Relaxed surfaces of CdY2Se4 (Fd-3m)

Miller indices refer to the conventional cell with roughly a = 11.7 Å. A slab's termination, or an adsorbate's site, needn't be the most stable one. Unless it was free, the lattice is the bulk crystal's, which may come from another functional.

A (100) slab (8 Cd, 32 Se and 16 Y atoms), relaxed in r2SCAN+rVV10 with the first 26 atoms held:
56
Lattice="8.2595 0 0 0 16.5191 0 0 0 26.9807" pbc="T T F"
Y 0 0 12.03
Se 1.964 2.065 11.959
Se 6.296 2.065 11.959
Y 0 4.13 12.03
Y 0 8.26 12.03
Se 1.964 10.324 11.959
Se 6.296 10.324 11.959
Y 0 12.389 12.03
Se 1.964 6.195 12.102
Se 6.296 6.195 12.102
Se 1.964 14.454 12.102
Se 6.296 14.454 12.102
Cd 4.13 2.065 13.49
Cd 4.13 10.324 13.49
Se 0 4.231 14.879
Se 0 8.159 14.879
Se 0 12.49 14.879
Se 0 16.418 14.879
Se 4.13 4.231 15.022
Y 2.065 6.195 14.95
Y 6.195 6.195 14.95
Se 4.13 8.159 15.022
Se 4.13 12.49 15.022
Y 2.065 14.454 14.95
Y 6.195 14.454 14.95
Se 4.13 16.418 15.022
Se 4.13 4.12 8.789
Se 4.13 8.269 8.789
Se 4.13 0.173 8.923
Se 4.13 12.216 8.923
Cd 0 14.454 9.001
Se 0 0.358 9.07
Se 0 12.031 9.07
Y 2.211 2.227 9.249
Y 6.048 2.227 9.249
Se 0 3.909 9.2
Se 0 8.481 9.2
Y 2.211 10.163 9.249
Y 6.048 10.163 9.249
Cd 4.13 14.454 10.32
Cd 4.13 6.195 10.459
Cd 0 2.272 16.659
Cd 0 10.118 16.659
Y 4.13 0.352 17.713
Y 4.13 12.037 17.713
Y 4.13 4.216 17.754
Se 2.187 6.195 17.776
Se 6.073 6.195 17.776
Y 4.13 8.173 17.754
Cd 0 14.454 17.814
Se 2.445 14.454 17.908
Se 5.814 14.454 17.908
Se 2.16 2.129 18.157
Se 6.1 2.129 18.157
Se 2.16 10.26 18.157
Se 6.1 10.26 18.157

A (111) slab (8 Cd, 32 Se and 16 Y atoms), relaxed in r2SCAN+rVV10:
56
Lattice="8.2595 0 0 0 14.3059 0 0 0 28.7878" pbc="T T F"
Y 6.195 3.502 8.141
Se 2.065 8.537 9.129
Se 0.233 11.898 9.189
Se 3.897 11.898 9.189
Se 6.195 1.232 9.434
Se 4.183 4.659 9.364
Se 8.206 4.659 9.364
Se 6.195 8.291 9.42
Se 2.065 1.268 9.551
Cd 6.195 12.692 9.751
Cd 2.065 6.226 10.082
Y 0.018 9.589 10.77
Y 4.112 9.589 10.77
Y 2.065 13.111 10.923
Y 6.195 6.07 11.031
Y 0.067 2.291 11.156
Y 4.063 2.291 11.156
Se 6.195 3.615 12.537
Se 2.065 10.698 12.466
Se 6.195 10.667 12.534
Se 4.157 7.231 12.578
Se 8.232 7.231 12.578
Se 0.098 0 12.759
Se 4.031 0 12.759
Se 2.065 3.473 12.781
Cd 2.065 5.999 13.677
Cd 6.195 13.045 13.734
Y 6.195 8.448 14.278
Y 2.065 1.089 14.51
Cd 6.195 3.539 15.111
Cd 2.065 10.798 15.054
Se 6.195 6.064 16.006
Se 4.228 9.537 16.029
Se 8.161 9.537 16.029
Se 0.028 2.307 16.21
Se 4.102 2.307 16.21
Se 2.065 5.922 16.251
Se 6.195 13.145 16.322
Se 2.065 13.176 16.253
Y 4.197 7.246 17.632
Y 8.192 7.246 17.632
Y 2.065 3.467 17.757
Y 6.195 10.733 17.865
Y 4.147 14.254 18.018
Y 8.242 14.254 18.018
Cd 6.195 3.311 18.705
Cd 2.065 11.151 19.036
Se 6.195 8.269 19.237
Se 2.065 1.246 19.368
Se 0.054 4.878 19.423
Se 4.076 4.878 19.423
Se 2.065 8.305 19.354
Se 4.363 11.945 19.599
Se 8.027 11.945 19.599
Se 6.195 1 19.659
Y 2.065 6.036 20.647

A (100) slab (4 Cd, 16 Se and 8 Y atoms), relaxed in r2SCAN+rVV10 with the first 14 atoms held:
28
Lattice="8.2595 0 0 0 8.2595 0 0 0 25.5921" pbc="T T F"
Y 6.195 2.065 10.642
Se 4.231 4.13 10.57
Se 8.159 4.13 10.57
Y 6.195 6.195 10.642
Se 4.231 0 10.713
Se 8.159 0 10.713
Cd 2.065 4.13 12.102
Se 6.195 1.964 13.49
Se 6.195 6.296 13.49
Y 0 0 13.562
Y 4.13 0 13.562
Se 2.065 1.964 13.633
Se 2.065 6.296 13.633
Cd 6.195 4.13 15.022
Se 2.065 2.244 7.522
Se 2.065 6.015 7.522
Y 0.005 4.13 7.824
Y 4.125 4.13 7.824
Se 6.195 2.201 7.892
Se 6.195 6.059 7.892
Cd 2.065 0 8.808
Cd 6.195 0 16.19
Y 2.065 2.286 16.302
Y 2.065 5.974 16.302
Se 0.357 0 16.625
Se 3.773 0 16.625
Se 0.054 4.13 16.704
Se 4.076 4.13 16.704

A (311) slab (6 Cd, 24 Se and 12 Y atoms), relaxed in r2SCAN+rVV10 with the first 18 atoms held:
42
Lattice="8.2595 0 0 -4.1298 13.6969 0 0 0 25.8656" pbc="T T F"
Se 2.065 1.99 11.215
Se 0.101 8.747 11.172
Se 4.029 8.747 11.172
Se 6.195 1.929 11.344
Cd -2.065 13.074 11.677
Y 0 3.736 12.117
Y 4.13 3.736 12.117
Y 2.065 10.584 12.117
Cd -2.065 8.094 12.557
Se 2.065 5.542 12.89
Se 6.195 5.481 13.019
Se 0.101 12.421 13.062
Se 4.029 12.421 13.062
Y 6.195 0.623 13.878
Se -0.101 2.521 14.694
Se 4.231 2.521 14.694
Se 2.065 9.461 14.737
Se -2.065 9.4 14.866
Se 3.861 1.405 7.337
Se -2.081 8.468 7.43
Se 2.075 8.326 7.893
Y 2.394 3.095 8.719
Y -0.053 9.97 8.719
Y 4.185 9.997 8.742
Cd -1.888 6.325 8.765
Cd 5.144 0.531 9.331
Se -2.046 11.855 9.306
Se 0.18 4.826 9.37
Se 2.033 11.794 9.444
Se 4.152 5.03 9.53
Y 2.059 6.88 10.288
Cd 1.844 6.832 15.34
Cd 2.077 1.21 15.394
Y 6.186 4.455 15.598
Y 0.001 11.327 15.577
Y 4.106 11.21 15.898
Se 2.005 13.028 16.354
Se 4.006 5.846 16.556
Se -0.301 6.204 16.778
Se -2.016 12.839 16.794
Y 5.708 7.879 17.101
Se 4.423 9.875 18.23

A (310) slab (12 Cd, 48 Se and 24 Y atoms), relaxed in r2SCAN+rVV10 with the first 28 atoms held:
84
Lattice="11.6807 0 0 0 18.4689 0 0 0 25.5934" pbc="T T F"
Se 8.832 5.631 11.344
Se 8.689 14.865 11.344
Y 0 5.541 11.389
Se 2.849 5.45 11.434
Se 2.992 14.685 11.434
Y 5.84 14.775 11.389
Se 11.609 8.266 12.222
Se 5.912 17.5 12.222
Cd 7.3 3.694 12.312
Y 8.761 8.311 12.312
Cd 10.221 12.928 12.312
Y 8.761 17.545 12.312
Se 5.912 8.356 12.403
Se 11.609 17.591 12.403
Y 0 1.847 13.236
Se 2.849 1.937 13.191
Y 5.84 11.081 13.236
Se 2.992 11.172 13.191
Se 8.832 1.757 13.281
Se 8.689 10.991 13.281
Se 0.071 4.572 14.069
Se 5.769 13.806 14.069
Cd 4.38 0 14.159
Y 2.92 4.617 14.159
Se 5.769 4.662 14.25
Cd 1.46 9.234 14.159
Se 0.071 13.897 14.25
Y 2.92 13.852 14.159
Se 8.471 3.968 7.41
Se 9.05 13.203 7.41
Se 3.249 3.585 7.679
Se 2.592 12.82 7.679
Y 5.748 4.227 8.15
Y 0.092 13.461 8.15
Se 6.046 6.873 8.518
Se 11.475 16.108 8.518
Y 8.792 6.47 8.709
Y 8.729 15.704 8.709
Se 11.565 6.513 8.754
Se 5.956 15.748 8.754
Cd 9.518 2.399 9.128
Cd 8.003 11.634 9.128
Se 2.969 0.122 9.336
Se 2.872 9.356 9.336
Y 0.183 9.107 9.644
Se 8.973 9.23 9.566
Y 5.658 18.341 9.644
Se 8.548 18.464 9.566
Y 2.864 2.755 10.208
Y 2.977 11.99 10.208
Se 5.774 2.671 10.445
Cd 4.277 7.468 10.39
Se 0.066 11.905 10.445
Cd 1.563 16.702 10.39
Se 11.658 2.804 10.576
Se 5.863 12.038 10.576
Se 8.669 7.514 15.096
Se 8.852 16.748 15.096
Se 2.946 7.283 15.177
Y 5.816 7.406 15.173
Se 2.894 16.518 15.177
Y 0.025 16.641 15.173
Y 8.577 1.02 15.894
Y 8.944 10.255 15.894
Se 11.477 0.922 16.036
Se 6.044 10.156 16.036
Cd 10.047 5.536 16.081
Cd 7.475 14.77 16.081
Se 5.845 0.895 16.251
Se 11.676 10.129 16.251
Se 3.079 3.516 16.824
Y 5.913 3.67 16.776
Se 2.762 12.75 16.824
Y 11.608 12.904 16.776
Cd 0.385 3.289 16.945
Cd 5.455 12.524 16.945
Se 8.646 3.496 17.136
Se 8.875 12.73 17.136
Y 2.77 6.104 17.607
Y 3.071 15.338 17.607
Se 5.509 6.29 17.82
Se 0.332 15.525 17.82
Se 0.056 5.577 18.156
Se 5.784 14.812 18.156
